Relaxed point defects in Cs2NdScS4 (P2/c)

Each is one defect in a periodic cell, named by the atoms that it adds and removes. Nearby atoms may have rearranged, and its site needn't be the most stable one. Unless it was free, the lattice is the bulk crystal's, which may come from another functional.

Cs in place of one Nd atom (Cs13Nd5S24Sc6, charge -2), relaxed in r2SCAN+rVV10:
48
Lattice="1.945 8.0883 -6.6918 8.3467 -8.0883 -0.0213 -6.4017 -8.0883 -6.6705" pbc="T T T"
Cs 3.358 -7.098 -11.708
Cs -0.7 -5.027 -11.712
Cs -0.827 -0.969 -11.742
S -3.91 -4.999 -10.172
S -3.712 -1.469 -10.103
S 4.368 -4.702 -9.985
S 1.334 -3.08 -9.943
S 1.305 1.144 -9.805
S 1.146 -6.857 -9.495
Sc 2.431 -13.086 -8.378
Nd 2.456 -9.115 -8.397
Cs -1.766 -7.158 -8.352
Cs 6.6 -3.11 -8.425
Nd 2.436 -1.059 -8.371
Cs -1.791 0.957 -8.439
Sc 2.437 3.064 -8.373
Sc 2.417 -4.98 -8.35
Cs -1.741 -3.269 -8.276
S -4.669 -6.884 -7.171
S 3.597 -6.933 -6.904
S 3.572 1.135 -6.93
S 0.419 -12.768 -6.782
S 3.496 4.92 -6.814
S 3.455 -11.202 -6.739
S 3.449 -3.088 -6.719
S 0.436 3.055 -6.67
S 8.623 -1.466 -6.634
S 0.448 -4.908 -6.516
S 0.302 -1.148 -6.48
S 0.349 -9.177 -6.425
Cs 5.662 -4.97 -5.066
Sc 1.437 -11.145 -5.03
Cs 5.627 -9.13 -5.02
Nd 1.476 -7.016 -5.009
Cs -2.811 -5.079 -4.976
Sc 1.454 -3.064 -5.006
Cs 5.707 -0.924 -5.015
Nd 1.446 1.044 -5.038
Sc 1.481 4.976 -5.026
S 2.608 -9.145 -3.551
S 2.561 -1.151 -3.623
S 2.516 -4.934 -3.402
S -0.532 -3.166 -3.278
S 7.819 -3.108 -3.332
S 7.667 -6.955 -3.169
Cs 4.651 -2.948 -1.747
Nd 0.464 -1.038 -1.653
Cs 4.712 -7.04 -1.621

Cs in place of one Nd atom (Cs13Nd5S24Sc6, charge -1, atomic moments summing to 0.7 μB), relaxed in r2SCAN+rVV10:
48
Lattice="1.945 8.0883 -6.6918 8.3467 -8.0883 -0.0213 -6.4017 -8.0883 -6.6705" pbc="T T T"
Cs 3.372 -7.112 -11.715
Cs -0.724 -5.008 -11.726
Cs -0.809 -0.975 -11.728
S -3.913 -5.002 -10.144
S -3.726 -1.473 -10.125
S 4.353 -4.722 -10.001
S 1.339 -3.085 -9.945
S 1.31 1.15 -9.807
S 1.153 -6.85 -9.537
Sc 2.423 -13.063 -8.406
Nd 2.468 -9.134 -8.377
Cs 6.594 -3.122 -8.423
Nd 2.429 -1.051 -8.372
Cs -1.776 0.951 -8.414
Sc 2.441 3.061 -8.371
Cs -1.752 -7.116 -8.347
Sc 2.412 -4.954 -8.323
Cs -1.729 -3.233 -8.277
S -4.668 -6.879 -7.15
S 3.581 -6.922 -6.927
S 3.565 1.139 -6.929
S 0.437 -12.784 -6.767
S 3.486 4.925 -6.808
S 3.453 -11.205 -6.741
S 3.449 -3.094 -6.727
S 0.44 3.061 -6.66
S 8.623 -1.467 -6.618
S 0.449 -4.919 -6.528
S 0.315 -1.153 -6.47
S 0.348 -9.174 -6.442
Cs 5.658 -4.986 -5.059
Sc 1.426 -11.118 -5.035
Cs 5.629 -9.111 -5.019
Nd 1.486 -7.019 -5.001
Cs -2.784 -5.052 -4.968
Sc 1.458 -3.061 -5.004
Cs 5.68 -0.935 -5.027
Nd 1.444 1.038 -5.034
Sc 1.48 4.955 -5.032
S 2.598 -9.175 -3.56
S 2.568 -1.15 -3.608
S 2.508 -4.932 -3.409
S -0.533 -3.167 -3.28
S 7.817 -3.105 -3.33
S 7.682 -6.95 -3.146
Cs 4.645 -2.97 -1.737
Nd 0.459 -1.07 -1.675
Cs 4.696 -7.051 -1.642

Nd in place of one S atom (Cs12Nd7S23Sc6, charge +1, atomic moments summing to 2 μB), loosely relaxed in r2SCAN+rVV10:
48
Lattice="1.945 8.0883 -6.6918 8.3467 -8.0883 -0.0213 -6.4017 -8.0883 -6.6705" pbc="T T T"
Nd 3.434 -7.044 -11.783
Cs -0.761 -5.038 -11.797
Cs -0.761 -1.028 -11.731
S -3.801 -1.11 -10.275
S 4.393 -4.904 -10.19
S -3.87 -4.922 -10.104
S 1.373 -3.11 -10.059
S 1.253 -7.066 -9.948
S 1.283 1.117 -9.806
Sc 2.261 -5.126 -8.774
Sc 2.489 -13.088 -8.357
Nd 2.476 -9.11 -8.377
Cs -1.712 -7.029 -8.358
Cs -1.737 -3.015 -8.382
Nd 2.384 -1.061 -8.378
Cs -1.76 1.072 -8.429
Cs 6.545 -3.064 -8.349
Sc 2.419 3.039 -8.348
S 3.52 -6.799 -6.962
S 3.561 1.097 -6.955
S -4.732 -6.945 -6.902
S 3.476 -11.199 -6.781
S 3.47 4.912 -6.792
S 0.478 -13.011 -6.65
S 0.605 -4.767 -6.65
S 0.497 3.147 -6.605
S 0.335 -9.19 -6.527
S 8.692 -1.148 -6.486
S 0.233 -1.014 -6.462
Nd 3.378 -4.091 -6.026
Sc 1.449 -11.126 -5.093
Cs 5.543 -9.044 -5.005
Nd 1.393 -7.069 -5.006
Cs -2.711 -5.027 -5.049
Cs 5.674 -0.916 -4.991
Nd 1.528 1.074 -5.011
Sc 1.512 5.039 -5.016
Cs 6.139 -5.226 -4.94
Sc 0.937 -2.869 -4.814
S 2.533 -1.231 -3.672
S 2.532 -9.211 -3.586
S 2.381 -4.88 -3.472
S 7.878 -3.124 -3.265
S 7.821 -6.978 -3.051
S -0.783 -3.113 -3.063
Cs 4.656 -7.06 -1.737
Cs 4.684 -3.064 -1.733
Nd 0.522 -1.048 -1.6

Nd in place of one S atom (Cs12Nd7S23Sc6, charge +3, atomic moments summing to 1.1 μB), loosely relaxed in r2SCAN+rVV10:
48
Lattice="1.945 8.0883 -6.6918 8.3467 -8.0883 -0.0213 -6.4017 -8.0883 -6.6705" pbc="T T T"
Nd 3.445 -7.043 -11.805
Cs -0.759 -5.077 -11.812
Cs -0.763 -1.022 -11.822
S -3.763 -1.117 -10.295
S 4.423 -4.9 -10.249
S 1.398 -3.107 -10.156
S -3.858 -4.988 -10.133
S 1.326 -6.993 -9.886
S 1.292 1.222 -9.936
Sc 2.363 -5.02 -8.795
Nd 2.355 -0.923 -8.686
Sc 2.511 -13.121 -8.392
Nd 2.526 -9.139 -8.424
Cs -1.695 -3.046 -8.448
Cs -1.737 1.008 -8.415
Cs -1.675 -6.991 -8.31
Cs 6.388 -3.12 -8.162
Sc 2.334 2.991 -8.214
S -4.755 -6.977 -6.965
S 3.559 1.011 -7.005
S 3.516 -11.201 -6.852
S 3.633 -6.328 -6.894
S 3.424 4.857 -6.798
S 0.513 -13.027 -6.698
S 0.419 -9.156 -6.557
S 0.584 -4.765 -6.601
S 0.644 -1.393 -6.469
S 0.429 3.032 -6.528
S 8.679 -1.184 -6.447
Nd 3.063 -3.444 -5.882
Sc 1.506 -11.128 -5.165
Cs 5.637 -8.998 -5.177
Nd 1.51 -7.029 -5.109
Cs -2.822 -5.039 -5.063
Nd 1.556 0.968 -4.992
Sc 1.52 4.993 -5.002
Cs 5.777 -0.912 -4.884
Cs 5.941 -5.088 -4.768
Sc 0.646 -3.145 -4.549
S 2.639 -9.209 -3.657
S 2.502 -1.444 -3.681
S 2.336 -4.852 -3.469
S 7.911 -3.095 -3.251
S 7.81 -7.028 -3.15
S -1.03 -3.143 -2.884
Cs 4.709 -7.134 -1.722
Cs 4.673 -3.068 -1.613
Nd 0.469 -1.06 -1.573

Nd in place of one S atom (Cs12Nd7S23Sc6, charge +5), loosely relaxed in r2SCAN+rVV10:
48
Lattice="1.945 8.0883 -6.6918 8.3467 -8.0883 -0.0213 -6.4017 -8.0883 -6.6705" pbc="T T T"
Cs -0.791 -1.034 -11.753
Nd 3.463 -7.096 -11.729
Cs -0.855 -4.967 -11.675
S 1.005 -7.438 -10.211
S -3.826 -1.151 -10.205
S -3.896 -4.916 -10.003
S 1.448 1.516 -9.97
S 4.236 -4.931 -9.942
S 1.536 -3.097 -9.698
Sc 1.897 -5.604 -9.088
Nd 2.434 -0.577 -8.7
Cs -1.737 0.992 -8.497
Nd 2.384 -9.294 -8.406
Cs 6.672 -3.04 -8.355
Sc 2.435 -13.106 -8.292
Cs -1.808 -7.127 -8.25
Cs -1.763 -2.978 -8.311
Sc 2.24 3.185 -8.041
S 3.443 -6.711 -7.257
S 0.457 -5.099 -7.001
Nd 2.816 -3.849 -7.026
S 3.541 1.252 -6.981
S -4.795 -6.901 -6.828
S 3.449 -11.198 -6.73
S 3.413 4.939 -6.713
S 0.489 -12.995 -6.481
S 0.401 3.057 -6.474
S 0.396 -9.209 -6.372
S 1.087 -1.53 -6.434
S 8.631 -1.178 -6.341
Nd 1.574 -7.028 -5.207
Cs 5.699 -9.061 -5.096
Cs -2.747 -4.948 -5.08
Cs 5.451 -1.296 -5.102
Sc 1.511 -11.148 -5.021
Cs 5.974 -5.275 -5.001
Sc 1.464 5.033 -4.903
Nd 1.622 1.095 -4.845
S 2.874 -4.494 -4.327
Sc 1.256 -2.688 -4.299
S 2.682 -9.102 -3.545
S 7.799 -3.24 -3.255
S 2.587 -1 -3.218
S 7.788 -6.995 -3.105
S -0.707 -3.076 -2.996
Cs 4.706 -3.097 -1.623
Cs 4.771 -7.017 -1.539
Nd 0.403 -0.946 -1.419

Nd in place of one S atom (Cs12Nd7S23Sc6, charge -1, atomic moments summing to 1.1 μB), loosely relaxed in r2SCAN+rVV10:
48
Lattice="1.945 8.0883 -6.6918 8.3467 -8.0883 -0.0213 -6.4017 -8.0883 -6.6705" pbc="T T T"
Nd 3.424 -7.054 -11.781
Cs -0.765 -5.036 -11.794
Cs -0.763 -1.02 -11.735
S -3.789 -1.11 -10.27
S 4.42 -4.915 -10.206
S -3.86 -4.924 -10.111
S 1.38 -3.115 -10.054
S 1.215 -7.064 -9.957
S 1.263 1.115 -9.804
Sc 2.276 -5.153 -8.777
Sc 2.487 -13.088 -8.35
Nd 2.459 -9.095 -8.384
Cs 6.553 -3.086 -8.353
Cs -1.739 -3.007 -8.388
Nd 2.39 -1.056 -8.379
Cs -1.76 1.066 -8.422
Cs -1.722 -7.032 -8.348
Sc 2.414 3.048 -8.348
S 3.525 -6.807 -6.983
S -4.723 -6.946 -6.894
S 3.576 1.096 -6.95
S 3.488 -11.194 -6.796
S 3.478 4.919 -6.79
S 0.46 -13.016 -6.649
S 0.603 -4.764 -6.639
S 0.484 3.137 -6.605
S 0.316 -9.192 -6.524
S 8.665 -1.146 -6.495
S 0.237 -1.016 -6.462
Nd 3.385 -4.112 -6.029
Sc 1.452 -11.132 -5.106
Cs -2.712 -5.028 -5.052
Cs 5.557 -9.03 -5.018
Nd 1.405 -7.075 -5.007
Cs 6.146 -5.191 -4.959
Cs 5.669 -0.95 -5.005
Nd 1.523 1.062 -5.004
Sc 1.507 5.047 -5.015
Sc 0.973 -2.86 -4.78
S 2.553 -9.213 -3.578
S 2.565 -1.209 -3.639
S 2.374 -4.869 -3.471
S 7.862 -3.125 -3.255
S 7.798 -6.974 -3.058
S -0.795 -3.106 -3.068
Cs 4.657 -7.056 -1.737
Cs 4.683 -3.059 -1.726
Nd 0.518 -1.038 -1.594

Nd in place of one S atom (Cs12Nd7S23Sc6, charge +2, atomic moments summing to 1.5 μB), relaxed in r2SCAN+rVV10:
48
Lattice="1.945 8.0883 -6.6918 8.3467 -8.0883 -0.0213 -6.4017 -8.0883 -6.6705" pbc="T T T"
Nd 3.439 -7.047 -11.795
Cs -0.765 -5.042 -11.8
Cs -0.771 -1.035 -11.738
S -3.799 -1.108 -10.273
S 4.388 -4.899 -10.179
S -3.873 -4.924 -10.106
S 1.368 -3.107 -10.055
S 1.259 -7.07 -9.948
S 1.288 1.136 -9.813
Sc 2.252 -5.119 -8.804
Sc 2.498 -13.094 -8.35
Nd 2.484 -9.125 -8.378
Cs -1.715 -7.029 -8.365
Cs -1.747 -3.032 -8.379
Nd 2.357 -1.024 -8.411
Cs -1.762 1.07 -8.428
Cs 6.521 -3.052 -8.321
Sc 2.409 3.036 -8.318
S 3.53 -6.766 -6.976
S 3.565 1.095 -6.973
S -4.735 -6.952 -6.919
S 3.474 -11.199 -6.78
S 3.466 4.899 -6.792
S 0.482 -13.012 -6.655
S 0.667 -4.728 -6.644
S 0.483 3.147 -6.599
S 0.345 -9.184 -6.524
S 8.695 -1.153 -6.49
S 0.232 -1.014 -6.475
Nd 3.383 -4.138 -5.977
Sc 1.448 -11.127 -5.1
Cs 5.528 -9.036 -5.022
Nd 1.387 -7.062 -5.019
Cs -2.736 -5.039 -5.047
Cs 5.695 -0.96 -4.994
Nd 1.542 1.074 -5.009
Sc 1.518 5.04 -5.013
Cs 6.176 -5.213 -4.876
Sc 0.887 -2.831 -4.828
S 2.544 -1.261 -3.7
S 2.52 -9.203 -3.588
S 2.377 -4.855 -3.481
S 7.885 -3.119 -3.26
S 7.832 -6.997 -3.067
S -0.792 -3.129 -3.063
Cs 4.671 -7.063 -1.725
Cs 4.679 -3.055 -1.697
Nd 0.528 -1.062 -1.596

Nd in place of one S atom (Cs12Nd7S23Sc6, charge +4, atomic moments summing to 0.7 μB), loosely relaxed in r2SCAN+rVV10:
48
Lattice="1.945 8.0883 -6.6918 8.3467 -8.0883 -0.0213 -6.4017 -8.0883 -6.6705" pbc="T T T"
Nd 3.452 -7.119 -11.809
Cs -0.765 -1.004 -11.763
Cs -0.789 -4.949 -11.664
S -3.81 -1.155 -10.254
S 4.426 -5.023 -10.176
S 1.123 -7.326 -10.141
S -3.897 -4.919 -10.051
S 1.388 1.412 -9.94
S 1.641 -3.128 -9.655
Sc 2.236 -5.526 -9.042
Nd 2.428 -0.62 -8.63
Cs -1.737 0.973 -8.462
Nd 2.426 -9.24 -8.417
Cs -1.746 -2.999 -8.355
Sc 2.451 -13.092 -8.327
Cs -1.765 -7.146 -8.328
Cs 6.571 -3.104 -8.346
Sc 2.288 3.174 -8.122
S 3.525 -6.683 -7.139
S 0.388 -5.168 -6.953
S 3.555 1.232 -6.953
S -4.772 -6.909 -6.893
S 3.48 -11.194 -6.765
Nd 2.548 -3.782 -6.73
S 3.421 4.947 -6.746
S 0.491 -12.999 -6.546
S 0.41 3.077 -6.53
S 0.414 -9.244 -6.401
S 0.861 -1.421 -6.401
S 8.609 -1.204 -6.406
Nd 1.558 -7.052 -5.167
Sc 1.55 -11.172 -5.05
Cs 5.688 -9.035 -5.1
Cs -2.71 -4.973 -5.107
Cs 5.538 -1.175 -5.077
Cs 5.889 -5.186 -4.973
Nd 1.563 1.099 -4.893
Sc 1.465 5.025 -4.937
Sc 1.209 -2.69 -4.261
S 2.657 -4.661 -3.982
S 2.667 -9.138 -3.543
S 7.815 -3.194 -3.262
S 2.592 -0.991 -3.271
S 7.755 -6.966 -3.119
S -0.783 -3.08 -2.977
Cs 4.722 -7.014 -1.603
Cs 4.691 -3.085 -1.62
Nd 0.39 -0.946 -1.462

Nd in place of one Cs atom (Cs11Nd7S24Sc6, charge +2), loosely relaxed in r2SCAN+rVV10:
48
Lattice="1.945 8.0883 -6.6918 8.3467 -8.0883 -0.0213 -6.4017 -8.0883 -6.6705" pbc="T T T"
Cs -0.756 -1.011 -11.801
Nd 3.392 -7.019 -11.739
Cs -0.788 -5.059 -11.727
S -3.774 -1.106 -10.306
S -4.023 -4.988 -10.103
S 4.378 -4.909 -10.11
S 1.389 -3.067 -10.038
S 1.409 1.123 -9.841
S 1.407 -6.929 -9.694
Sc 2.328 -4.813 -8.535
Cs -1.73 -3.157 -8.512
Cs -1.717 1.166 -8.505
Cs -1.735 -7.124 -8.389
Nd 2.435 -1.01 -8.383
Nd 2.628 -9.076 -8.278
Cs 6.528 -3.076 -8.258
Sc 2.387 2.997 -8.304
Sc 2.552 -12.881 -8.175
S -4.913 -6.975 -7.077
S 3.454 1.122 -6.882
S 3.334 -3.142 -6.797
S 3.39 4.925 -6.829
S 0.503 -12.938 -6.609
S 3.667 -11.2 -6.64
S 0.514 -5.026 -6.64
S 0.423 3.178 -6.599
S 0.056 -1.14 -6.523
S 0.47 -9.176 -6.441
S 4.141 -7.522 -6.389
S 8.63 -1.115 -6.444
Cs -2.7 -5.285 -5.1
Sc 1.381 -3.112 -5.056
Sc 1.534 -11.089 -4.997
Nd 6.074 -9.192 -5.046
Nd 1.641 -7.043 -4.999
Cs 5.622 -4.862 -4.967
Cs 5.607 -1 -4.968
Nd 1.337 1.069 -5
Sc 1.439 5.06 -5.006
S 2.445 -1.16 -3.646
S 2.676 -9.256 -3.494
S 7.291 -7.37 -3.485
S -0.834 -3.056 -3.471
S 2.369 -4.827 -3.4
S 7.901 -3.085 -3.146
Cs 4.67 -2.974 -1.667
Nd 0.366 -1.123 -1.71
Cs 4.604 -6.941 -1.599

Sc in place of one S atom (Cs12Nd6S23Sc7, charge +1), relaxed in r2SCAN+rVV10:
48
Lattice="1.945 8.0883 -6.6918 8.3467 -8.0883 -0.0213 -6.4017 -8.0883 -6.6705" pbc="T T T"
Nd 3.412 -7.114 -11.7
Cs -0.801 -0.976 -11.653
Cs -0.759 -4.93 -11.622
S -3.806 -1.183 -10.223
S -3.908 -4.925 -10.041
S 1.216 -7.047 -9.897
S 4.561 -5.291 -9.898
S 1.639 -3.167 -9.803
S 1.218 1.255 -9.808
Sc 3.98 -3.11 -9.22
Sc 2.426 -13.156 -8.403
Nd 2.416 -9.173 -8.417
Cs -1.77 -7.06 -8.329
Sc 2.277 -5.439 -8.288
Cs -1.719 -3.059 -8.32
Cs 6.945 -3.086 -8.259
Nd 2.273 -0.684 -8.265
Sc 2.462 3.116 -8.261
Cs -1.716 0.887 -8.187
S -4.783 -6.93 -6.883
S 3.434 -11.235 -6.803
S 3.532 -7.08 -6.839
S 3.589 1.232 -6.821
S 3.475 4.961 -6.752
S 0.414 -13.073 -6.614
S 0.275 -9.169 -6.493
S 0.507 -4.858 -6.546
S 0.48 3.124 -6.534
S 8.716 -1.156 -6.431
S 0.371 -1.164 -6.337
Sc 1.334 -11.127 -5.439
Cs 5.58 -4.997 -5.081
Cs 5.605 -1.079 -5.074
Cs 5.6 -9.129 -4.98
Nd 1.417 -6.994 -4.986
Cs -2.737 -4.998 -5.02
Sc 1.482 5.002 -4.97
Nd 1.465 1.071 -4.917
Sc 1.321 -3.06 -4.805
S 2.585 -1.167 -3.557
S 2.614 -9.038 -3.4
S 2.467 -4.909 -3.42
S 7.786 -3.184 -3.287
S -0.565 -3.121 -3.185
S 7.669 -6.953 -3.113
Cs 4.641 -3.064 -1.706
Cs 4.661 -7.026 -1.614
Nd 0.512 -1.001 -1.61

Sc in place of one S atom (Cs12Nd6S23Sc7, charge +3, atomic moments summing to 1 μB), loosely relaxed in r2SCAN+rVV10:
48
Lattice="1.945 8.0883 -6.6918 8.3467 -8.0883 -0.0213 -6.4017 -8.0883 -6.6705" pbc="T T T"
Nd 3.406 -7.138 -11.742
Cs -0.788 -0.99 -11.676
Cs -0.749 -4.941 -11.629
S -3.812 -1.155 -10.211
S 4.522 -5.075 -10.131
S -3.907 -4.934 -10.034
S 1.22 -7.107 -9.915
S 1.234 1.333 -9.857
S 1.627 -3.164 -9.698
Sc 3.931 -3.152 -8.863
Sc 2.425 -13.143 -8.393
Nd 2.41 -9.225 -8.414
Cs -1.771 -7.114 -8.328
Sc 2.165 -5.441 -8.342
Cs -1.732 -3.052 -8.328
Cs 7.021 -3.095 -8.331
Nd 2.151 -0.604 -8.303
Cs -1.775 0.969 -8.27
Sc 2.486 3.15 -8.254
S 3.496 -7.013 -6.908
S -4.793 -6.925 -6.881
S 3.56 1.218 -6.863
S 3.438 -11.236 -6.776
S 3.477 4.963 -6.741
S 0.424 -13.056 -6.578
S 0.505 -4.888 -6.53
S 8.716 -1.175 -6.457
S 0.494 3.123 -6.545
S 0.349 -9.236 -6.397
S 0.352 -1.179 -6.349
Sc 1.429 -11.194 -5.304
Cs -2.711 -4.98 -5.092
Cs 5.613 -5.001 -5.053
Cs 5.607 -1.069 -5.102
Cs 5.603 -9.068 -4.99
Nd 1.457 -6.999 -4.975
Sc 1.491 5.004 -4.97
Nd 1.47 1.083 -4.905
Sc 1.315 -3.052 -4.789
S 2.587 -1.191 -3.581
S 2.55 -9.225 -3.406
S 2.484 -4.913 -3.421
S 7.807 -3.198 -3.294
S -0.541 -3.115 -3.186
S 7.69 -6.946 -3.105
Cs 4.67 -3.06 -1.673
Cs 4.662 -7.06 -1.612
Nd 0.533 -0.998 -1.608

Sc in place of one S atom (Cs12Nd6S23Sc7, charge +5), relaxed in r2SCAN+rVV10:
48
Lattice="1.945 8.0883 -6.6918 8.3467 -8.0883 -0.0213 -6.4017 -8.0883 -6.6705" pbc="T T T"
Nd 3.402 -7.187 -11.777
Cs -0.807 -0.997 -11.701
Cs -0.788 -4.967 -11.649
S -3.815 -1.14 -10.207
S 4.443 -5.038 -10.05
S -3.905 -4.945 -10.035
S 1.153 -7.176 -9.935
S 1.207 1.437 -9.915
S 1.659 -3.176 -9.565
Sc 3.916 -3.115 -8.879
Sc 2.439 -13.16 -8.398
Nd 2.428 -9.262 -8.414
Sc 2.055 -5.562 -8.449
Nd 2.047 -0.49 -8.411
Cs -1.815 -7.14 -8.311
Cs -1.768 -3.053 -8.333
Cs 7.041 -3.142 -8.29
Cs -1.773 0.946 -8.28
Sc 2.499 3.189 -8.237
S 3.498 -6.896 -6.986
S -4.801 -6.919 -6.851
S 3.561 1.143 -6.931
S 3.445 -11.228 -6.763
S 3.484 4.959 -6.725
S 0.431 -13.056 -6.551
S 0.561 -4.854 -6.585
S 8.716 -1.187 -6.463
S 0.52 3.096 -6.541
S 0.398 -1.199 -6.388
S 0.393 -9.205 -6.346
Sc 1.443 -11.198 -5.348
Cs -2.729 -4.944 -5.116
Cs 5.624 -1.105 -5.084
Cs 5.635 -9.047 -4.99
Nd 1.482 -6.923 -5.01
Cs 5.71 -5.068 -4.971
Sc 1.501 4.986 -4.961
Nd 1.5 1.063 -4.906
Sc 1.261 -3.027 -4.73
S 2.592 -1.219 -3.593
S 2.487 -4.887 -3.433
S 2.553 -9.249 -3.329
S 7.821 -3.199 -3.28
S -0.573 -3.097 -3.152
S 7.726 -6.964 -3.098
Cs 4.705 -7.025 -1.599
Cs 4.682 -3.041 -1.646
Nd 0.556 -1 -1.596

Sc in place of one S atom (Cs12Nd6S23Sc7, charge -1), relaxed in r2SCAN+rVV10:
48
Lattice="1.945 8.0883 -6.6918 8.3467 -8.0883 -0.0213 -6.4017 -8.0883 -6.6705" pbc="T T T"
Cs -0.797 -0.972 -11.769
Nd 3.357 -7.093 -11.703
Cs -0.839 -5.084 -11.736
S -3.796 -1.127 -10.238
S -3.93 -4.964 -10.078
S 1.27 -3.009 -10.085
S 4.32 -5.009 -9.998
S 1.148 -7.077 -9.881
S 1.346 1.104 -9.845
Sc 1.79 -4.969 -8.587
Cs 6.713 -3.039 -8.381
Nd 2.444 -1.084 -8.387
Cs -1.444 0.792 -8.353
Sc 2.424 -13.127 -8.32
Nd 2.458 -9.127 -8.336
Cs -1.82 -7.129 -8.337
Cs -1.824 -3.049 -8.312
Sc 2.452 3.021 -8.34
Sc 4.257 -5.564 -7.576
S -4.813 -6.956 -6.865
S 3.38 -3.352 -6.853
S 3.559 1.064 -6.919
S 3.456 4.91 -6.765
S 3.438 -11.241 -6.739
S 0.435 -13.034 -6.57
S 0.439 3.111 -6.582
S 0.351 -9.191 -6.476
S 0.278 -4.999 -6.525
S 8.683 -1.17 -6.461
S 0.379 -1.197 -6.419
Sc 1.416 -11.101 -5.066
Cs 5.595 -1.157 -5.088
Cs 5.702 -9.158 -5
Nd 1.495 -7.061 -4.993
Sc 1.419 -3.118 -4.954
Nd 1.476 1.017 -4.994
Sc 1.471 4.999 -4.99
Cs -2.783 -5.061 -4.921
Cs 5.779 -4.996 -4.77
S 2.593 -9.284 -3.581
S 2.589 -1.205 -3.577
S 2.52 -4.976 -3.414
S -0.535 -3.189 -3.218
S 7.847 -3.112 -3.22
S 7.731 -6.987 -3.089
Cs 4.664 -7.099 -1.669
Cs 4.657 -3.06 -1.615
Nd 0.499 -1.081 -1.648

Sc in place of one S atom (Cs12Nd6S23Sc7, charge +2, atomic moments summing to 0.3 μB), loosely relaxed in r2SCAN+rVV10:
48
Lattice="1.945 8.0883 -6.6918 8.3467 -8.0883 -0.0213 -6.4017 -8.0883 -6.6705" pbc="T T T"
Nd 3.419 -7.109 -11.707
Cs -0.81 -0.96 -11.661
Cs -0.763 -4.959 -11.64
S -3.817 -1.189 -10.229
S -3.913 -4.931 -10.032
S 1.218 -7.085 -9.911
S 4.595 -5.314 -9.923
S 1.639 -3.174 -9.801
S 1.232 1.28 -9.811
Sc 4.009 -3.143 -9.203
Sc 2.409 -13.135 -8.394
Nd 2.419 -9.201 -8.417
Cs -1.775 -7.064 -8.343
Sc 2.259 -5.442 -8.333
Cs -1.74 -3.07 -8.306
Cs 6.998 -3.086 -8.272
Nd 2.248 -0.679 -8.296
Sc 2.459 3.129 -8.252
Cs -1.725 0.875 -8.184
S 3.512 -7.062 -6.856
S -4.8 -6.93 -6.9
S 3.43 -11.234 -6.785
S 3.552 1.22 -6.837
S 3.46 4.967 -6.743
S 0.415 -13.073 -6.603
S 0.277 -9.13 -6.492
S 0.544 -4.846 -6.533
S 0.477 3.112 -6.538
S 8.733 -1.166 -6.445
S 0.391 -1.182 -6.336
Sc 1.337 -11.101 -5.389
Cs -2.731 -5.013 -5.052
Cs 5.582 -4.99 -5.064
Cs 5.617 -1.041 -5.069
Cs 5.599 -9.103 -4.982
Nd 1.433 -6.99 -4.973
Sc 1.479 4.995 -4.966
Nd 1.465 1.081 -4.891
Sc 1.293 -3.053 -4.763
S 2.59 -1.176 -3.565
S 2.609 -9.056 -3.42
S 2.464 -4.898 -3.4
S 7.789 -3.185 -3.292
S -0.58 -3.124 -3.169
S 7.669 -6.953 -3.108
Cs 4.645 -3.044 -1.689
Cs 4.66 -7.032 -1.61
Nd 0.523 -1 -1.62

Sc in place of one S atom (Cs12Nd6S23Sc7, charge +4, atomic moments summing to 0.4 μB), relaxed in r2SCAN+rVV10:
48
Lattice="1.945 8.0883 -6.6918 8.3467 -8.0883 -0.0213 -6.4017 -8.0883 -6.6705" pbc="T T T"
Nd 3.41 -7.167 -11.759
Cs -0.803 -0.988 -11.679
Cs -0.768 -4.93 -11.628
S -3.818 -1.152 -10.205
S 4.507 -5.104 -10.05
S -3.91 -4.935 -10.029
S 1.196 -7.112 -9.897
S 1.22 1.335 -9.845
S 1.676 -3.172 -9.642
Sc 3.976 -3.085 -8.985
Sc 2.423 -13.153 -8.402
Nd 2.413 -9.252 -8.413
Sc 2.132 -5.502 -8.381
Cs -1.804 -7.132 -8.331
Cs -1.747 -3.051 -8.328
Cs 7.024 -3.115 -8.299
Nd 2.147 -0.568 -8.305
Cs -1.768 0.944 -8.241
Sc 2.489 3.168 -8.24
S 3.479 -6.983 -6.937
S -4.803 -6.923 -6.869
S 3.569 1.209 -6.872
S 3.442 -11.242 -6.77
S 3.474 4.967 -6.732
S 0.419 -13.066 -6.571
S 0.524 -4.885 -6.58
S 8.712 -1.175 -6.451
S 0.504 3.115 -6.539
S 0.351 -9.229 -6.383
S 0.374 -1.19 -6.365
Sc 1.421 -11.201 -5.361
Cs -2.713 -4.979 -5.09
Cs 5.599 -1.085 -5.105
Cs 5.633 -9.061 -4.995
Nd 1.443 -6.96 -4.991
Cs 5.624 -5.006 -5.04
Sc 1.49 4.997 -4.965
Nd 1.478 1.081 -4.9
Sc 1.303 -3.042 -4.769
S 2.58 -1.202 -3.582
S 2.595 -9.169 -3.404
S 2.472 -4.91 -3.428
S 7.804 -3.199 -3.291
S -0.552 -3.116 -3.181
S 7.699 -6.95 -3.104
Cs 4.662 -3.061 -1.67
Cs 4.683 -7.028 -1.603
Nd 0.532 -1.004 -1.608
